Relaxed structures: P63/mmc Er(0001) on R-3m TlBiTe2(0001)

7 cells of Er(0001) on 4 of TlBiTe2(0001), with [41-50] along [1-210]; the film is strained by −4.0% and −4.0% in the plane and +3.6% along its normal. The learned potential PET-MAD placed the film on the substrate, for up to three pairs of terminations. DFT then relaxed up to 6 Å on each side of the interface, with the rest of the substrate held and the rest of the film rigid, and the same atoms of each slab alone.

The interface (Bi12Er35Te24Tl12), relaxed in r2SCAN+rVV10:
83
Lattice="-9.063 0 0 4.5315 -7.8488 0 0 0 50.4" pbc="T T F"
Tl -2.272 -3.936 6.849
Tl -4.537 -0.011 6.849
Te -4.55 -5.24 8.714
Te 0.012 -5.229 8.725
Te -6.816 -1.315 8.714
Te -2.254 -1.305 8.725
Bi -2.292 -6.558 10.416
Bi -4.558 -2.633 10.416
Bi 2.251 -6.553 10.592
Bi -0.015 -2.629 10.592
Te -2.266 -3.924 12.288
Te 2.266 -3.924 12.288
Te -4.532 0 12.288
Te 0 0 12.288
Tl -4.532 -5.232 14.42
Tl 0 -5.232 14.42
Tl -6.797 -1.308 14.42
Tl -2.266 -1.308 14.42
Te -2.266 -6.541 16.552
Te 2.266 -6.541 16.552
Te -4.532 -2.616 16.552
Te 0 -2.616 16.552
Bi -2.266 -3.924 18.321
Bi 2.266 -3.924 18.321
Bi -4.532 0 18.321
Bi 0 0 18.321
Te -4.532 -5.232 20.09
Te 0 -5.232 20.09
Te -6.797 -1.308 20.09
Te -2.266 -1.308 20.09
Tl -2.266 -6.541 22.223
Tl 2.266 -6.541 22.223
Tl -4.532 -2.616 22.223
Tl 0 -2.616 22.223
Te -0.023 -7.695 24.034
Te -8.966 -0.098 24.33
Te 2.178 -4.23 24.754
Te -2.4 -3.993 24.767
Bi -4.568 -5.639 25.994
Bi -5.855 -1.41 26.122
Bi -2.806 -1.499 26.298
Bi 0.07 -4.871 26.807
Te 1.809 -6.511 28.664
Tl -5.403 -0.374 28.921
Te -5.454 -3.473 29.002
Tl -2.496 -2.233 29.278
Te 0.388 -0.682 29.351
Te -2.002 -5.437 29.543
Er 0.749 -3.659 29.8
Er -5.113 -5.82 30.741
Er 0.518 -6.743 31.462
Er -4.69 -2.297 31.739
Er -2.557 -7.798 31.863
Er -1.246 -1.096 31.931
Er -1.927 -4.33 32.213
Er 1.785 -4.595 33.676
Er -4.616 -6.839 34.258
Er -3.277 -0.337 34.474
Er -1.26 -6.04 34.695
Er -3.945 -3.663 34.707
Er -6.546 -1.457 34.696
Er -0.663 -2.498 34.78
Er -2.628 -7.435 37.375
Er 0.609 -6.313 37.375
Er -5.218 -5.192 37.375
Er -1.981 -4.071 37.375
Er 1.256 -2.95 37.375
Er -4.57 -1.828 37.375
Er -1.333 -0.707 37.375
Er -4.567 -7.059 40.357
Er -1.33 -5.937 40.357
Er 1.907 -4.816 40.357
Er -3.919 -3.695 40.357
Er -0.683 -2.574 40.357
Er -6.509 -1.452 40.357
Er -3.272 -0.331 40.357
Er -2.617 -7.44 43.23
Er 0.62 -6.319 43.23
Er -5.207 -5.198 43.23
Er -1.97 -4.076 43.23
Er 1.267 -2.955 43.23
Er -4.559 -1.834 43.23
Er -1.323 -0.713 43.23

The strained slab of P63/mmc Er(0001) alone (Er35), relaxed in r2SCAN+rVV10:
35
Lattice="-9.063 0 0 4.5315 -7.8488 0 0 0 25.6" pbc="T T F"
Er -2.603 -7.395 7.184
Er 0.634 -6.274 7.184
Er -5.193 -5.153 7.182
Er -1.956 -4.032 7.184
Er 1.281 -2.91 7.185
Er -4.545 -1.789 7.185
Er -1.309 -0.668 7.184
Er -4.538 -7.017 9.97
Er -1.301 -5.896 9.971
Er 1.936 -4.774 9.97
Er -3.89 -3.654 9.97
Er -0.653 -2.532 9.97
Er -6.48 -1.41 9.971
Er -3.243 -0.29 9.971
Er -2.631 -7.406 12.801
Er 0.606 -6.285 12.801
Er -5.22 -5.164 12.801
Er -1.984 -4.042 12.801
Er 1.253 -2.921 12.801
Er -4.573 -1.8 12.801
Er -1.336 -0.679 12.801
Er -4.569 -7.03 15.784
Er -1.333 -5.909 15.784
Er 1.904 -4.788 15.784
Er -3.922 -3.666 15.784
Er -0.685 -2.545 15.784
Er -6.511 -1.424 15.784
Er -3.275 -0.303 15.784
Er -2.62 -7.412 18.657
Er 0.617 -6.29 18.657
Er -5.209 -5.169 18.657
Er -1.973 -4.048 18.657
Er 1.264 -2.926 18.657
Er -4.562 -1.805 18.657
Er -1.325 -0.684 18.657
